Relaxed point defects in Mn3SnN (Pm-3m)

Each is one defect in a periodic cell, named by the atoms that it adds and removes. Nearby atoms may have rearranged, and its site needn't be the most stable one. Unless it was free, the lattice is the bulk crystal's, which may come from another functional.

One interstitial H atom (HMn6N2Sn2), relaxed in r2SCAN with the lattice free:
11
Lattice="-0.0391 -4.3075 3.9368 3.9753 -0.0005 -3.9753 4.044 0.1313 4.044" pbc="T T T"
Mn 3.878 -2.076 -1.962
Mn 1.922 -2.076 -0.006
H 3.889 -2.034 0.005
Mn 5.856 -1.992 0.016
Sn 7.94 0.07 0.08
Mn 5.875 -4.135 1.991
N 1.902 -2.034 1.993
Mn 3.9 -1.992 1.972
N 5.911 -1.968 2.027
Sn 3.883 -4.007 3.974
Mn 5.908 -4.11 6
